Relaxed structures from a DFT study of F on O's site in amorphous In-Ga oxide (In:Ga = 1:2)

They can include metastable forms and reference structures, such as a clean host or a free molecule. Learned potentials proposed many of the starting structures, and made any amorphous part.

A periodic cell (FGa48In24O107, charge +1), relaxed in r2SCAN:
180
Lattice="13.1035 0 0 0 13.1035 0 0 0 13.1035" pbc="T T T"
O 3.111 10.001 0.003
O 5.404 1.165 0.098
O 3.11 12.822 0.086
In 9.295 10.372 0.173
Ga 4.617 6.046 0.256
O 0.712 8.271 0.437
O 6.442 6.559 0.841
O 0.565 11.2 0.837
O 8.529 8.559 0.891
O 5.893 9.475 1.008
O 10.818 0.759 1.149
Ga 3.355 1.291 1.059
O 5.992 3.531 1.136
O 8.577 2.847 1.242
In 7.779 4.89 1.307
O 9.71 5.969 1.253
F 3.551 7.913 1.304
Ga 11.695 5.329 1.482
Ga 4.186 9.759 1.5
O 11.047 9.99 1.52
In 6.892 1.609 1.552
Ga 0.402 3.097 1.63
O 11.573 3.433 1.72
O 9.064 11.764 1.663
Ga 6.912 8.119 1.754
O 1.693 1.867 2.04
Ga 10.162 2.319 2.007
O 4.255 5.437 1.988
In 10.164 7.986 2.111
O 0.43 4.817 2.3
O 12.007 6.986 2.304
Ga 0.548 7.862 2.278
In 11.014 12.016 2.357
O 4.15 0.97 2.637
O 6.812 12.916 2.55
Ga 5.266 3.911 2.838
In 1.245 11.154 2.836
O 3.237 10.244 2.926
Ga 3.611 6.719 3.154
O 1.796 6.89 3.235
Ga 8.117 11.867 3.227
O 0.244 9.373 3.288
O 6.918 4.915 3.392
O 7.663 7.741 3.36
O 12.682 12.459 3.383
O 4.848 8.126 3.494
Ga 2.754 1.615 3.719
O 6.461 2.399 3.67
O 3.728 3.338 3.749
O 9.63 2.265 3.775
O 2.082 12.726 3.914
Ga 0.598 5.497 4.043
In 5.596 0.447 4.122
O 10.118 8.671 4.111
O 7.526 10.414 4.191
O 9.733 12.318 4.183
Ga 4.296 9.614 4.51
In 6.294 6.636 4.552
In 8.04 3.465 4.733
O 4.347 5.92 4.706
O 4.934 11.438 4.735
Ga 8.393 8.835 4.811
Ga 0.374 0.156 4.869
O 1.291 1.85 4.855
O 12.448 4.122 4.924
In 12.044 8.925 4.874
O 12.821 6.859 5.016
O 9.739 5.146 5.209
Ga 3.619 4.348 5.285
O 1.812 4.725 5.338
O 3.963 0.962 5.365
In 10.146 1.042 5.36
O 7.142 12.861 5.432
O 2.828 9.846 5.663
O 11.636 10.873 5.666
Ga 6.507 11.046 5.747
In 3.053 12.042 5.654
Ga 0.718 3.274 5.808
Ga 9.905 11.316 5.817
O 5.696 9.256 5.895
O 12.123 0.966 5.969
O 7.692 7.451 5.953
Ga 11.328 4.872 6.162
O 7.257 4.804 6.342
O 1.009 12.232 6.302
O 8.665 2.156 6.413
O 8.828 9.963 6.408
Ga 8.711 5.981 6.467
O 4.629 3.643 6.612
Ga 0.346 7.142 6.756
O 12.788 8.831 6.844
Ga 4.537 1.815 6.878
O 9.507 12.721 6.931
Ga 7.681 0.395 7.136
O 2.127 7.463 7.223
O 5.112 6.525 7.312
Ga 5.836 8.285 7.446
Ga 2.671 9.268 7.373
In 12.891 10.909 7.365
O 12.563 5.708 7.465
O 0.486 2.87 7.582
O 10.698 3.859 7.583
O 6.79 11.387 7.63
O 3.666 11.995 7.611
O 6.029 1.164 7.698
Ga 12.696 1.277 7.748
Ga 6.167 4.993 7.822
O 9.715 6.278 7.946
Ga 3.37 6.341 7.971
O 2.538 4.733 8.126
O 3.194 1.646 8.165
Ga 9.545 2.496 8.159
Ga 8.327 10.218 8.238
O 4.242 8.98 8.359
O 1.495 10.176 8.481
O 11.077 1.417 8.565
O 7.18 8.775 8.579
Ga 2.612 13.084 8.72
O 0.696 0.11 8.796
O 8.381 1.13 8.834
In 0.55 4.574 8.899
In 5.136 11.357 9.014
O 5.66 3.802 9.087
O 7.122 6.02 9.142
O 9.82 9.155 9.072
O 11.703 11.346 9.051
Ga 10.453 4.939 9.169
In 3.638 3.336 9.296
In 8.708 7.442 9.375
In 10.257 12.922 9.521
O 8.747 11.469 9.564
In 6.534 1.882 9.668
O 9.127 3.676 9.65
O 3.698 6.61 9.774
O 12.005 4.155 10.108
Ga 11.01 10.006 10.133
O 3.465 12.214 10.124
O 0.758 6.33 10.239
Ga 1.127 9.817 10.21
Ga 4.187 8.422 10.271
O 6.202 12.841 10.394
O 10.295 6.31 10.555
O 5.238 9.946 10.574
Ga 0.392 0.022 10.671
O 2.15 4.037 10.679
O 12.606 9.037 10.73
O 4.603 2.116 10.767
Ga 2.414 5.901 10.928
O 2.41 8.713 10.925
Ga 7.81 12.192 10.995
O 1.771 1.135 11.059
In 6.539 5.915 11.094
O 11.798 0.361 11.155
O 0.973 11.384 11.242
In 12.203 6.924 11.322
O 7.997 7.637 11.423
O 9.148 0.256 11.471
O 7.109 2.675 11.549
Ga 8.761 3.422 11.472
In 4.429 0.178 11.579
O 5.167 7.548 11.742
O 10.785 10.706 11.84
Ga 11.964 3.727 11.908
Ga 1.915 2.69 11.953
O 5.061 4.809 12.02
In 6.518 9.137 12.014
O 10.392 2.76 12.13
O 8.306 5.101 12.23
O 7.611 10.856 12.2
Ga 10.58 0.887 12.425
Ga 5.281 2.969 12.429
Ga 9.419 6.742 12.404
O 2.823 6.443 12.618
O 10.878 7.923 12.675
O 0.302 2.952 12.822
O 12.027 5.354 12.754
Ga 2.394 8.263 12.766
Ga 1.985 11.471 12.814
In 12.328 9.751 12.979
O 3.341 2.798 13.09

A periodic cell (FGa48In24O107, charge +1), relaxed in HSE06:
180
Lattice="13.1035 0 0 0 13.1035 0 0 0 13.1035" pbc="T T T"
O 3.13 10.002 0.006
O 5.436 1.178 0.101
O 3.116 12.838 0.07
In 9.299 10.371 0.168
Ga 4.608 6.021 0.276
O 0.726 8.283 0.446
O 6.443 6.548 0.828
O 0.593 11.186 0.831
O 8.564 8.555 0.882
O 5.898 9.466 0.985
O 10.785 0.751 1.145
Ga 3.336 1.291 1.07
O 6.001 3.542 1.148
O 8.571 2.851 1.26
In 7.787 4.89 1.313
O 9.707 5.975 1.266
F 3.553 7.912 1.302
Ga 11.688 5.326 1.478
Ga 4.197 9.745 1.505
O 11.057 10.001 1.513
In 6.89 1.625 1.569
Ga 0.399 3.101 1.623
O 11.572 3.426 1.715
Ga 6.937 8.117 1.706
O 9.06 11.727 1.678
O 1.688 1.875 2.044
Ga 10.159 2.32 2.011
O 4.261 5.44 2.005
In 10.185 7.994 2.103
O 0.41 4.811 2.303
O 12.009 6.987 2.287
Ga 0.549 7.858 2.281
In 11.001 12.017 2.359
O 4.136 0.949 2.641
O 6.828 12.943 2.571
In 1.243 11.143 2.833
Ga 5.28 3.917 2.85
O 3.244 10.255 2.917
Ga 3.603 6.716 3.166
O 1.792 6.874 3.223
Ga 8.114 11.87 3.235
O 7.63 7.783 3.338
O 0.25 9.365 3.293
O 6.929 4.925 3.402
O 12.672 12.442 3.376
O 4.813 8.131 3.501
Ga 2.754 1.606 3.727
O 6.464 2.407 3.681
O 3.741 3.327 3.74
O 9.633 2.275 3.781
O 2.067 12.703 3.927
Ga 0.594 5.488 4.042
In 5.588 0.448 4.126
O 10.117 8.661 4.097
O 7.538 10.435 4.224
O 9.729 12.329 4.179
In 6.287 6.671 4.518
Ga 4.28 9.62 4.515
In 8.042 3.476 4.742
O 4.365 5.911 4.7
Ga 8.395 8.839 4.806
O 4.92 11.436 4.753
Ga 0.367 0.138 4.866
O 1.291 1.832 4.857
O 12.455 4.119 4.933
In 12.035 8.927 4.863
O 12.825 6.86 4.998
O 9.745 5.128 5.223
In 10.155 1.048 5.349
Ga 3.625 4.34 5.269
O 1.817 4.706 5.317
O 3.961 0.95 5.368
O 7.109 12.866 5.454
O 2.824 9.853 5.674
O 11.609 10.857 5.673
In 3.037 12.041 5.67
Ga 0.726 3.263 5.801
Ga 6.487 11.045 5.761
Ga 9.885 11.323 5.817
O 7.709 7.428 5.903
O 5.69 9.231 5.879
O 12.121 0.968 5.962
Ga 11.331 4.854 6.167
O 0.985 12.214 6.302
O 8.679 2.163 6.404
O 7.281 4.782 6.388
O 8.838 9.955 6.418
Ga 8.713 5.976 6.465
O 4.601 3.626 6.598
Ga 0.343 7.138 6.734
O 12.789 8.825 6.816
Ga 4.532 1.813 6.88
O 9.492 12.745 6.902
Ga 7.697 0.475 7.101
O 2.121 7.447 7.208
O 5.119 6.519 7.342
Ga 5.806 8.297 7.448
Ga 2.647 9.252 7.371
In 12.875 10.889 7.355
O 12.564 5.709 7.454
O 0.476 2.874 7.574
O 10.704 3.859 7.594
O 6.741 11.309 7.636
O 3.634 12.006 7.627
O 6.024 1.157 7.699
Ga 12.696 1.277 7.743
Ga 6.198 5.014 7.862
Ga 3.369 6.341 7.976
O 9.702 6.275 7.954
O 2.529 4.74 8.147
O 3.2 1.657 8.176
Ga 9.56 2.499 8.172
Ga 8.304 10.198 8.236
O 4.213 8.954 8.349
O 1.466 10.146 8.478
O 11.076 1.397 8.559
O 7.186 8.728 8.556
Ga 2.608 0.005 8.74
O 0.696 0.126 8.801
O 8.374 1.158 8.822
In 0.546 4.582 8.889
O 11.692 11.327 9.04
In 5.126 11.399 9.014
O 5.647 3.778 9.055
O 9.792 9.153 9.113
Ga 10.456 4.947 9.171
O 7.133 5.994 9.206
In 3.639 3.342 9.294
In 8.704 7.429 9.386
O 8.734 11.488 9.525
In 10.264 12.909 9.518
In 6.532 1.89 9.663
O 9.15 3.68 9.658
O 3.675 6.621 9.775
O 12.015 4.162 10.105
Ga 11.013 9.994 10.138
O 3.486 12.259 10.134
Ga 1.124 9.819 10.216
O 0.749 6.317 10.261
Ga 4.179 8.427 10.259
O 6.209 12.853 10.402
O 5.237 9.955 10.532
O 10.302 6.316 10.556
Ga 0.393 0.026 10.674
O 2.173 4.041 10.687
O 12.609 9.037 10.739
O 4.613 2.128 10.772
Ga 2.412 5.901 10.93
O 2.412 8.727 10.933
Ga 7.817 12.191 10.973
O 1.752 1.152 11.057
O 11.799 0.345 11.159
In 6.555 5.95 11.153
O 0.996 11.393 11.237
In 12.2 6.919 11.324
O 8.004 7.649 11.438
O 9.164 0.238 11.451
O 7.118 2.69 11.532
Ga 8.765 3.438 11.467
In 4.451 0.204 11.591
O 5.181 7.574 11.709
O 10.79 10.682 11.848
Ga 11.966 3.729 11.903
Ga 1.924 2.697 11.953
O 5.081 4.814 12.036
In 6.504 9.165 11.977
O 10.394 2.758 12.123
O 8.323 5.108 12.245
O 7.633 10.847 12.172
Ga 10.578 0.889 12.416
Ga 5.298 2.971 12.43
Ga 9.427 6.754 12.414
O 2.843 6.454 12.612
O 10.899 7.912 12.68
O 0.311 2.971 12.818
O 12.011 5.35 12.751
Ga 2.402 8.27 12.767
Ga 2.008 11.469 12.809
In 12.336 9.748 12.988
O 3.349 2.782 13.09

A periodic cell (FGa48In24O107, charge -1), relaxed in r2SCAN:
180
Lattice="13.1035 0 0 0 13.1035 0 0 0 13.1035" pbc="T T T"
O 3.322 2.463 0.02
In 9.403 10.35 0.085
O 5.577 1.144 0.179
Ga 4.557 6.204 0.233
O 3.608 12.407 0.195
Ga 1.908 8.179 0.309
O 6.404 6.649 0.887
O 0.677 11.391 0.871
Ga 3.822 0.992 1.009
O 8.479 8.712 0.99
O 5.852 9.595 1.007
O 10.812 0.852 1.17
O 5.96 3.553 1.197
O 8.599 2.97 1.256
In 7.769 5.012 1.336
O 9.72 6.025 1.265
Ga 4.082 9.881 1.32
F 3.862 7.908 1.412
O 11.167 10.127 1.425
Ga 11.728 5.439 1.513
O 9.106 11.786 1.583
In 6.989 1.742 1.702
Ga 0.333 3.139 1.713
O 11.542 3.563 1.803
Ga 6.865 8.228 1.787
O 4.153 5.424 1.903
Ga 10.168 2.417 2.024
In 10.273 8.071 1.951
O 1.448 1.81 2.117
O 12.102 7.095 2.312
O 0.454 4.876 2.356
Ga 0.764 7.882 2.392
In 11.026 12.102 2.351
O 6.852 13.015 2.603
O 4.064 0.787 2.739
Ga 5.183 4.045 2.889
O 3.281 10.221 2.901
In 1.258 11.121 2.87
Ga 8.134 11.864 3.128
Ga 3.613 6.642 3.19
O 7.035 4.938 3.375
O 7.54 7.777 3.394
O 0.287 9.358 3.432
O 12.659 12.41 3.469
Ga 2.589 1.592 3.578
O 1.84 6.848 3.587
O 6.411 2.461 3.748
O 3.638 3.212 3.693
O 9.593 2.263 3.772
O 4.75 7.974 3.827
O 10.093 8.707 4.011
O 2.039 12.675 3.997
Ga 0.61 5.449 4.141
O 7.495 10.442 4.075
In 5.591 0.483 4.196
O 9.721 12.339 4.159
O 4.576 5.482 4.434
Ga 4.281 9.635 4.523
In 6.319 6.596 4.628
In 8.056 3.507 4.743
Ga 8.364 8.859 4.732
O 4.938 11.459 4.762
Ga 0.365 0.134 4.933
In 11.992 8.835 4.881
O 1.335 1.792 4.959
O 12.486 4.05 4.975
O 9.785 5.16 5.242
O 12.678 6.706 5.16
Ga 3.615 4.159 5.271
In 10.138 1.063 5.37
O 1.858 4.67 5.448
O 4.011 0.944 5.494
O 7.156 12.884 5.469
O 2.842 9.889 5.725
O 11.589 10.792 5.716
Ga 6.562 11.061 5.719
In 3.071 12.081 5.715
Ga 9.891 11.34 5.792
Ga 0.742 3.22 5.888
O 5.757 9.311 5.888
O 12.102 0.95 6.005
O 7.744 7.471 5.965
Ga 11.409 4.936 6.182
O 7.26 4.834 6.34
O 8.683 10.062 6.313
O 8.679 2.188 6.428
Ga 8.743 5.989 6.488
O 0.997 12.322 6.461
O 4.673 3.633 6.644
O 12.837 8.792 6.804
Ga 0.345 7.092 6.871
O 9.511 12.736 6.931
Ga 4.553 1.81 6.991
Ga 7.695 0.401 7.17
O 5.074 6.524 7.183
O 2.143 7.451 7.305
Ga 5.842 8.284 7.394
Ga 2.666 9.281 7.436
In 12.91 10.839 7.364
O 0.511 2.803 7.638
O 10.696 3.911 7.586
O 12.64 5.629 7.592
O 6.79 11.446 7.648
O 3.665 11.987 7.68
O 6.087 1.213 7.764
Ga 12.726 1.216 7.794
Ga 6.093 4.955 7.781
Ga 3.382 6.284 8.003
O 9.729 6.314 7.971
Ga 9.577 2.542 8.163
Ga 8.269 10.252 8.2
O 3.262 1.627 8.3
O 2.581 4.69 8.29
O 4.318 9.059 8.334
O 1.489 10.194 8.525
O 11.099 1.45 8.575
O 7.126 8.802 8.58
Ga 2.624 13.063 8.778
O 8.427 1.164 8.857
O 9.73 9.194 8.889
O 0.765 0.23 9.012
In 5.142 11.33 9.011
O 11.706 11.454 8.991
O 5.618 3.834 9.15
In 0.613 4.408 9.084
O 7.064 6.045 9.077
Ga 10.487 4.978 9.185
In 8.667 7.469 9.356
In 3.598 3.309 9.529
In 10.237 12.972 9.521
O 8.776 11.481 9.553
In 6.585 1.939 9.703
O 9.114 3.724 9.657
O 3.883 6.587 9.761
Ga 10.991 9.993 9.915
O 12.407 8.796 9.96
O 11.94 4.142 10.146
Ga 4.313 8.494 10.233
Ga 0.992 9.527 10.214
O 3.454 12.24 10.221
O 0.757 6.167 10.336
O 6.28 12.831 10.353
O 1.809 3.246 10.577
O 10.284 6.355 10.569
O 2.493 8.562 10.568
O 5.295 10.019 10.641
Ga 0.252 12.864 10.739
O 4.689 2.051 10.871
Ga 2.378 6.682 10.89
In 6.445 5.879 11.017
Ga 7.863 12.176 10.999
O 11.714 0.351 11.165
In 12.196 7.089 11.342
O 0.77 11.102 11.274
O 7.979 7.652 11.391
O 9.11 0.307 11.514
Ga 8.774 3.487 11.489
In 4.649 0.067 11.604
O 7.122 2.736 11.582
O 5.21 7.558 11.723
O 10.841 10.654 11.667
O 1.519 0.421 11.918
Ga 11.992 3.814 11.951
Ga 1.772 2.268 12.131
O 5.005 4.823 12.078
In 6.563 9.127 12.079
O 10.391 2.831 12.168
O 8.255 5.148 12.232
O 0.468 8.486 12.245
O 7.674 10.845 12.192
Ga 9.405 6.729 12.342
Ga 10.547 0.966 12.443
Ga 5.299 2.992 12.503
O 2.761 6.637 12.675
O 10.707 8.008 12.725
Ga 2.016 11.655 12.697
O 12.023 5.454 12.774
O 0.222 2.933 12.909
In 12.466 10.09 12.899
O 2.834 9.866 13.079

A periodic cell (FGa48In24O107, charge -1), relaxed in HSE06:
180
Lattice="13.1035 0 0 0 13.1035 0 0 0 13.1035" pbc="T T T"
O 3.329 2.456 0.021
In 9.398 10.376 0.093
O 5.592 1.161 0.183
Ga 4.552 6.201 0.243
O 3.618 12.432 0.161
Ga 1.915 8.199 0.311
O 6.42 6.638 0.874
O 0.699 11.378 0.871
Ga 3.847 0.994 1.004
O 8.515 8.722 0.982
O 5.866 9.592 0.975
O 10.784 0.844 1.161
O 5.971 3.564 1.206
O 8.594 2.968 1.272
In 7.786 5.011 1.348
O 9.721 6.034 1.281
Ga 4.099 9.861 1.322
F 3.896 7.904 1.412
O 11.17 10.153 1.412
Ga 11.717 5.443 1.512
O 9.098 11.771 1.613
In 6.984 1.759 1.716
Ga 0.318 3.151 1.703
Ga 6.894 8.228 1.735
O 11.532 3.56 1.792
O 4.159 5.425 1.907
In 10.297 8.085 1.936
Ga 10.165 2.413 2.025
O 1.422 1.826 2.125
O 12.106 7.101 2.296
O 0.423 4.875 2.365
Ga 0.767 7.878 2.4
In 11.016 12.108 2.357
O 6.86 13.043 2.624
O 4.046 0.774 2.736
Ga 5.192 4.048 2.895
O 3.293 10.218 2.892
In 1.257 11.11 2.868
Ga 3.606 6.62 3.201
Ga 8.132 11.885 3.156
O 7.069 4.95 3.383
O 7.498 7.838 3.377
O 0.289 9.356 3.439
O 12.654 12.409 3.457
Ga 2.574 1.595 3.56
O 1.837 6.826 3.577
O 3.645 3.198 3.677
O 9.599 2.275 3.779
O 6.412 2.476 3.753
O 4.708 7.951 3.859
O 10.097 8.698 3.996
O 2.027 12.652 3.999
Ga 0.602 5.443 4.147
O 7.522 10.477 4.133
In 5.577 0.491 4.195
O 9.726 12.357 4.166
O 4.607 5.454 4.419
Ga 4.264 9.626 4.527
In 6.318 6.622 4.589
In 8.059 3.52 4.749
Ga 8.373 8.865 4.732
O 4.922 11.448 4.765
Ga 0.362 0.12 4.929
In 11.984 8.844 4.875
O 1.343 1.774 4.961
O 12.496 4.048 4.992
O 12.685 6.712 5.151
Ga 3.623 4.139 5.254
O 9.796 5.142 5.262
In 10.156 1.073 5.361
O 1.867 4.648 5.425
O 4.017 0.92 5.502
O 7.119 12.894 5.487
O 2.834 9.89 5.727
O 11.58 10.794 5.71
Ga 6.525 11.066 5.733
In 3.061 12.076 5.713
Ga 9.882 11.345 5.798
Ga 0.755 3.207 5.885
O 7.761 7.443 5.911
O 5.75 9.288 5.872
O 12.107 0.958 6
Ga 11.416 4.919 6.198
O 8.74 10.026 6.339
O 8.692 2.192 6.42
O 7.28 4.813 6.383
Ga 8.746 5.983 6.487
O 0.981 12.307 6.456
O 4.651 3.606 6.626
O 12.815 8.79 6.792
Ga 0.335 7.096 6.858
O 9.499 12.762 6.901
Ga 4.558 1.8 6.991
Ga 7.721 0.489 7.127
O 5.078 6.512 7.219
O 2.132 7.443 7.298
Ga 5.807 8.292 7.393
Ga 2.647 9.273 7.429
In 12.894 10.831 7.354
O 0.509 2.806 7.636
O 10.705 3.908 7.603
O 12.641 5.633 7.589
O 6.744 11.355 7.641
O 3.636 11.972 7.679
O 6.087 1.192 7.767
Ga 12.727 1.221 7.791
Ga 6.12 4.973 7.821
Ga 3.375 6.287 8.012
O 9.713 6.306 7.981
Ga 9.594 2.546 8.182
Ga 8.25 10.218 8.196
O 3.268 1.615 8.3
O 2.574 4.697 8.305
O 4.289 9.04 8.325
O 1.462 10.175 8.513
O 11.098 1.428 8.571
O 7.13 8.742 8.553
O 8.425 1.192 8.847
Ga 2.615 13.062 8.771
O 0.759 0.227 9.011
O 9.69 9.183 8.964
In 5.13 11.355 9.003
O 11.678 11.428 8.97
O 5.598 3.791 9.106
In 0.616 4.416 9.088
Ga 10.494 4.986 9.194
O 7.071 6.003 9.151
In 8.658 7.444 9.371
In 3.592 3.298 9.509
O 8.751 11.505 9.505
In 10.238 12.957 9.511
In 6.581 1.944 9.695
O 9.137 3.728 9.668
O 3.853 6.604 9.768
Ga 10.988 9.98 9.928
O 12.409 8.799 9.985
O 11.951 4.146 10.146
Ga 4.297 8.495 10.224
Ga 0.987 9.54 10.213
O 3.466 12.266 10.211
O 0.749 6.164 10.361
O 6.273 12.84 10.357
O 1.821 3.244 10.572
O 10.293 6.357 10.577
O 2.482 8.576 10.582
O 5.298 10.015 10.595
Ga 0.261 12.879 10.747
O 4.696 2.07 10.876
Ga 2.366 6.698 10.902
Ga 7.862 12.176 10.969
In 6.48 5.922 11.095
O 11.712 0.333 11.162
O 0.782 11.116 11.273
In 12.201 7.094 11.36
O 7.978 7.648 11.412
O 9.122 0.287 11.492
Ga 8.778 3.493 11.485
In 4.647 0.099 11.59
O 7.128 2.745 11.565
O 5.213 7.582 11.713
O 10.84 10.642 11.68
O 1.517 0.435 11.921
Ga 11.989 3.818 11.949
In 6.554 9.153 12.039
Ga 1.781 2.28 12.132
O 5.028 4.837 12.092
O 10.393 2.825 12.16
O 7.693 10.839 12.159
O 8.279 5.146 12.252
O 0.461 8.497 12.266
Ga 10.544 0.963 12.429
Ga 9.421 6.73 12.351
Ga 5.316 3.003 12.501
O 2.768 6.654 12.68
O 10.726 7.992 12.734
Ga 2.029 11.657 12.698
O 12.007 5.45 12.776
O 0.231 2.952 12.901
In 12.47 10.105 12.899
O 2.854 9.876 13.085

A periodic cell (Ga48In24O108), relaxed in r2SCAN:
180
Lattice="13.1035 0 0 0 13.1035 0 0 0 13.1035" pbc="T T T"
O 3.336 2.825 0.004
O 3.098 9.956 0.035
O 5.447 1.21 0.08
O 3.111 12.877 0.061
In 9.308 10.382 0.171
Ga 4.816 6.148 0.444
O 0.697 8.572 0.597
O 6.6 6.56 0.886
O 3.601 7.564 0.933
O 8.593 8.589 0.929
O 0.573 11.398 0.854
O 5.894 9.423 0.97
O 10.823 0.71 1.147
Ga 3.314 1.312 1.074
O 8.615 2.808 1.233
O 6.066 3.542 1.16
In 7.902 4.887 1.387
In 6.918 1.597 1.544
Ga 4.133 9.358 1.504
O 11.083 10.033 1.485
Ga 0.405 3.078 1.646
Ga 11.664 5.277 1.565
O 9.789 5.832 1.632
O 9.063 11.759 1.671
O 11.609 3.35 1.758
Ga 6.989 8.172 1.752
Ga 10.183 2.267 2.019
In 10.254 7.946 2.04
O 1.704 1.866 2.065
O 4.347 5.348 2.065
O 0.424 4.796 2.311
O 12.078 6.978 2.323
Ga 0.538 7.959 2.336
In 11.023 11.999 2.379
O 4.165 1.003 2.63
O 6.817 12.913 2.557
In 1.258 11.16 2.83
Ga 5.325 3.857 2.88
O 3.171 10.14 2.857
Ga 3.571 6.71 3.034
O 1.778 6.915 3.222
Ga 8.114 11.853 3.226
O 4.767 8.175 3.303
O 7.594 7.769 3.396
O 0.213 9.435 3.383
O 12.68 12.476 3.404
O 6.933 4.905 3.455
Ga 2.781 1.623 3.748
O 6.487 2.378 3.681
O 9.627 2.229 3.78
O 3.759 3.336 3.795
O 2.1 12.721 3.927
Ga 0.579 5.535 4.026
In 5.59 0.433 4.117
O 10.107 8.672 4.066
O 7.524 10.418 4.21
O 9.723 12.301 4.194
Ga 4.217 9.613 4.436
In 6.247 6.657 4.538
In 8.06 3.465 4.748
O 4.279 6.04 4.708
O 4.899 11.422 4.708
Ga 8.397 8.818 4.803
Ga 0.379 0.153 4.874
O 1.294 1.841 4.851
O 12.424 4.106 4.881
In 11.996 8.919 4.913
O 12.823 6.886 5.02
O 9.701 5.081 5.202
Ga 3.613 4.422 5.273
O 1.791 4.731 5.307
O 3.97 0.965 5.376
In 10.15 1.021 5.364
O 7.1 12.851 5.462
O 2.804 9.859 5.663
O 11.613 10.878 5.698
Ga 6.458 11.019 5.726
In 3.045 12.045 5.673
Ga 0.703 3.277 5.764
O 5.645 9.174 5.798
Ga 9.877 11.307 5.834
O 7.688 7.423 5.943
O 12.118 0.954 5.972
Ga 11.295 4.817 6.131
O 0.999 12.247 6.327
O 8.675 2.146 6.421
O 7.26 4.76 6.385
O 8.833 9.928 6.414
Ga 8.69 5.952 6.457
O 4.639 3.689 6.583
Ga 0.305 7.127 6.789
Ga 4.536 1.865 6.87
O 12.728 8.809 6.895
O 9.477 12.72 6.938
Ga 7.686 0.478 7.112
O 2.107 7.454 7.185
O 5.097 6.517 7.331
O 12.513 5.647 7.376
Ga 5.799 8.29 7.406
Ga 2.65 9.248 7.363
In 12.891 10.893 7.372
O 0.486 2.823 7.532
O 10.713 3.824 7.592
O 6.709 11.28 7.604
O 3.652 12.022 7.623
O 6.025 1.203 7.699
Ga 12.695 1.237 7.749
Ga 6.148 4.989 7.827
O 9.724 6.255 7.91
Ga 3.341 6.332 7.95
O 2.52 4.717 8.077
O 3.202 1.676 8.166
Ga 9.565 2.491 8.206
Ga 8.283 10.201 8.227
O 4.226 8.972 8.338
O 7.164 8.727 8.534
O 1.492 10.168 8.484
O 11.079 1.37 8.582
Ga 2.61 0.017 8.728
O 0.697 0.103 8.826
O 8.364 1.166 8.85
In 0.491 4.507 8.81
In 5.115 11.381 9.02
O 5.611 3.821 9.095
O 9.786 9.16 9.081
O 11.702 11.296 9.062
Ga 10.507 4.957 9.169
O 7.138 5.968 9.167
In 3.595 3.366 9.318
In 8.699 7.421 9.31
O 8.682 11.496 9.511
In 10.27 12.864 9.537
In 6.521 1.93 9.684
O 9.171 3.705 9.676
O 0.59 6.382 9.826
O 3.626 6.611 9.767
O 12.014 4.08 10.116
Ga 11.046 9.918 10.126
O 3.465 12.259 10.134
Ga 1.163 9.834 10.231
Ga 4.19 8.426 10.259
O 6.194 12.884 10.395
O 10.418 6.376 10.48
O 5.25 9.957 10.546
O 2.083 4.087 10.643
Ga 0.431 0.035 10.717
Ga 2.167 6.005 10.728
O 4.595 2.184 10.801
O 12.653 9.039 10.802
O 2.449 8.738 10.923
O 1.777 1.207 11.033
Ga 7.79 12.189 10.978
In 6.548 5.895 11.118
O 11.816 0.313 11.179
O 1 11.387 11.29
O 8.019 7.642 11.37
O 9.152 0.226 11.463
O 7.094 2.826 11.527
Ga 8.798 3.45 11.492
In 12.459 6.887 11.491
In 4.43 0.235 11.586
O 5.2 7.533 11.661
O 10.764 10.684 11.801
Ga 1.918 2.761 11.947
Ga 11.957 3.695 11.92
In 6.509 9.141 11.998
O 10.394 2.71 12.135
O 5.024 4.913 12.147
Ga 9.526 6.746 12.163
O 7.624 10.849 12.182
O 8.439 5.148 12.28
O 1.575 6.53 12.337
Ga 10.583 0.851 12.428
Ga 5.269 3.036 12.486
O 10.902 7.838 12.744
O 0.312 2.962 12.835
O 11.853 5.299 12.787
Ga 2.29 8.194 12.792
Ga 2.059 11.444 12.873
In 12.392 9.943 12.958
